Relaxed crystal structures

NdAlH6 (R-3m), relaxed in r2SCAN:
{"group": "R-3m", "cell": {"a": 6.422, "c": 6.183}, "sites": [["Nd", "3a", 0, 0, 0], ["Al", "3b", 0, 0, 0.5], ["H", "18h", 0.1191, 0.8809, 0.6762]]}

YAlH6 (R-3m), relaxed in r2SCAN:
{"group": "R-3m", "cell": {"a": 6.245, "c": 5.988}, "sites": [["Y", "3a", 0, 0, 0], ["Al", "3b", 0, 0, 0.5], ["H", "18h", 0.1214, 0.8786, 0.6819]]}

Cs2InAlH6 (Fm-3m), relaxed in r2SCAN:
{"group": "Fm-3m", "cell": {"a": 8.782}, "sites": [["Cs", "8c", 0.25, 0.25, 0.25], ["In", "4b", 0.5, 0.5, 0.5], ["Al", "4a", 0, 0, 0], ["H", "24e", 0.2032, 0, 0]]}

Cs2GaAlH4 (Pmma), relaxed in r2SCAN:
{"group": "Pmma", "cell": {"a": 4.775, "b": 6.093, "c": 12.743}, "sites": [["Cs", "2e", 0.25, 0, 0.1418], ["Cs", "2f", 0.25, 0.5, 0.6499], ["Al", "2e", 0.25, 0, 0.4514], ["Ga", "2f", 0.25, 0.5, 0.9574], ["H", "4k", 0.25, 0.208, 0.3661], ["H", "4k", 0.25, 0.7051, 0.8733]]}

BaAlH3 (Cmcm), relaxed in r2SCAN:
{"group": "Cmcm", "cell": {"a": 4.933, "b": 15.095, "c": 4.59}, "sites": [["Ba", "4c", 0, 0.1645, 0.25], ["Al", "4c", 0, 0.4574, 0.25], ["H", "8g", 0.2554, 0.3871, 0.25], ["H", "4c", 0, 0.7341, 0.25]]}

Cs2GaAlH4 (Amm2), relaxed in r2SCAN:
{"group": "Amm2", "cell": {"a": 4.765, "b": 6.088, "c": 12.723}, "sites": [["Cs", "2a", 0, 0, 0.146], ["Cs", "2b", 0.5, 0, 0.8534], ["Al", "2a", 0, 0, 0.4536], ["Ga", "2b", 0.5, 0, 0.5428], ["H", "4d", 0, 0.2091, 0.3689], ["H", "4e", 0.5, 0.204, 0.628]]}

Cs2GaAlH4 (Pmc21), relaxed in r2SCAN:
{"group": "Pmc2_1", "cell": {"a": 4.742, "b": 6.956, "c": 11.204}, "sites": [["Cs", "2a", 0, 0.8346, 0.179], ["Cs", "2b", 0.5, 0.6718, 0.8269], ["Al", "2a", 0, 0.3286, 0.0256], ["Ga", "2b", 0.5, 0.1811, 0.9804], ["H", "2a", 0, 0.381, 0.1713], ["H", "2a", 0, 0.5514, 0.9712], ["H", "2b", 0.5, 0.1238, 0.8373], ["H", "2b", 0.5, 0.9611, 0.0344]]}

Cs2GaAlH4 (P21/m), relaxed in r2SCAN:
{"group": "P2_1/m", "cell": {"a": 11.17, "b": 4.765, "c": 6.965, "beta": 89.13}, "sites": [["Cs", "2e", 0.1798, 0.25, 0.0795], ["Cs", "2e", 0.6726, 0.25, 0.4149], ["Al", "2e", 0.0244, 0.25, 0.5791], ["Ga", "2e", 0.5214, 0.25, 0.9294], ["H", "2e", 0.1707, 0.25, 0.6277], ["H", "2e", 0.9694, 0.25, 0.803], ["H", "2e", 0.6647, 0.25, 0.868], ["H", "2e", 0.4661, 0.25, 0.7118]]}
